Relaxed crystal structures

LiSi3As3 (C2/m), relaxed in r2SCAN+rVV10:
{"group": "C2/m", "cell": {"a": 17.981, "b": 3.655, "c": 10.076, "beta": 96.84}, "sites": [["Li", "4i", 0.6899, 0, 0.8605], ["Si", "4i", 0.1392, 0, 0.2059], ["Si", "4i", 0.0139, 0, 0.1155], ["Si", "4i", 0.5389, 0, 0.4156], ["As", "4i", 0.7009, 0, 0.1274], ["As", "4i", 0.455, 0, 0.2103], ["As", "4i", 0.1245, 0, 0.4403]]}

LiAlSi3As4 (Pmc21), relaxed in r2SCAN+rVV10:
{"group": "Pmc2_1", "cell": {"a": 3.72, "b": 6.453, "c": 16.584}, "sites": [["Li", "2a", 0, -0.0242, 0], ["Al", "2a", 0, 0.6543, 0.1636], ["Si", "2a", 0, 0.6543, 0.3122], ["Si", "2b", 0.5, 0.1502, 0.1638], ["Si", "2b", 0.5, 0.1519, 0.3064], ["As", "2a", 0, 0.3128, 0.1022], ["As", "2b", 0.5, 0.827, 0.1011], ["As", "2a", 0, 0.3146, 0.373], ["As", "2b", 0.5, 0.8254, 0.3767]]}

MgGa2Si2As4 (C2/m), relaxed in r2SCAN+rVV10:
{"group": "C2/m", "cell": {"a": 16.519, "b": 3.772, "c": 6.581, "beta": 99.3}, "sites": [["Mg", "2a", 0, 0, 0], ["Ga", "4i", 0.1716, 0, 0.7213], ["Si", "4i", 0.6816, 0, 0.2205], ["As", "4i", 0.1161, 0, 0.3508], ["As", "4i", 0.6104, 0, 0.8783]]}

NaSi3As3 (Pbam), relaxed in r2SCAN+rVV10:
{"group": "Pbam", "cell": {"a": 10.011, "b": 17.764, "c": 3.637}, "sites": [["Na", "4g", 0.8321, 0.2005, 0], ["Si", "4g", 0.1738, 0.1417, 0], ["Si", "4g", 0.1123, 0.015, 0], ["Si", "4h", 0.4056, 0.0375, 0.5], ["As", "4h", 0.1037, 0.2146, 0.5], ["As", "4h", 0.2176, 0.9527, 0.5], ["As", "4g", 0.4131, 0.1223, 0]]}

LiSi3As3 (Cmc21), relaxed in r2SCAN+rVV10:
{"group": "Cmc2_1", "cell": {"a": 3.642, "b": 16.954, "c": 10.07}, "sites": [["Li", "4a", 0.5, 0.4497, 0.6193], ["Si", "4a", 0.5, 0.3857, 0.33], ["Si", "4a", 0, 0.3036, 0.0654], ["Si", "4a", 0, 0.7484, 0.3503], ["As", "4a", 0, 0.8901, 0.0922], ["As", "4a", 0.5, 0.6972, 0.2255], ["As", "4a", 0, 0.4591, 0.4071]]}

LiSi3As3 (Pbam), relaxed in r2SCAN+rVV10:
{"group": "Pbam", "cell": {"a": 10.01, "b": 17.238, "c": 3.669}, "sites": [["Li", "4h", 0.8339, 0.2049, 0.5], ["Si", "4g", 0.1737, 0.1451, 0], ["Si", "4g", 0.1121, 0.0149, 0], ["Si", "4h", 0.4049, 0.0381, 0.5], ["As", "4h", 0.103, 0.219, 0.5], ["As", "4h", 0.216, 0.9514, 0.5], ["As", "4g", 0.4119, 0.1253, 0]]}

LiSi3As3 (Pnma), relaxed in r2SCAN+rVV10:
{"group": "Pnma", "cell": {"a": 10.043, "b": 3.662, "c": 35.117}, "sites": [["Li", "4c", 0.1269, 0.75, 0.0305], ["Li", "4c", 0.7807, 0.75, 0.228], ["Si", "4c", 0.7708, 0.25, 0.0564], ["Si", "4c", 0.8335, 0.25, 0.1202], ["Si", "4c", 0.5406, 0.75, 0.1077], ["Si", "4c", 0.1208, 0.25, 0.1984], ["Si", "4c", 0.0582, 0.25, 0.1345], ["Si", "4c", 0.3528, 0.75, 0.1462], ["As", "4c", 0.862, 0.75, 0.025], ["As", "4c", 0.7281, 0.75, 0.1509], ["As", "4c", 0.5331, 0.25, 0.0643], ["As", "4c", 0.05, 0.75, 0.2347], ["As", "4c", 0.1641, 0.75, 0.1042], ["As", "4c", 0.3589, 0.25, 0.1891]]}

LiGe3As3 (C2/m), relaxed in r2SCAN+rVV10:
{"group": "C2/m", "cell": {"a": 18.145, "b": 3.756, "c": 10.401, "beta": 95.95}, "sites": [["Li", "4i", 0.6875, 0, 0.8581], ["Ge", "4i", 0.1443, 0, 0.2034], ["Ge", "4i", 0.0147, 0, 0.1158], ["Ge", "4i", 0.5403, 0, 0.4136], ["As", "4i", 0.7056, 0, 0.1172], ["As", "4i", 0.4549, 0, 0.2122], ["As", "4i", 0.1277, 0, 0.4366]]}
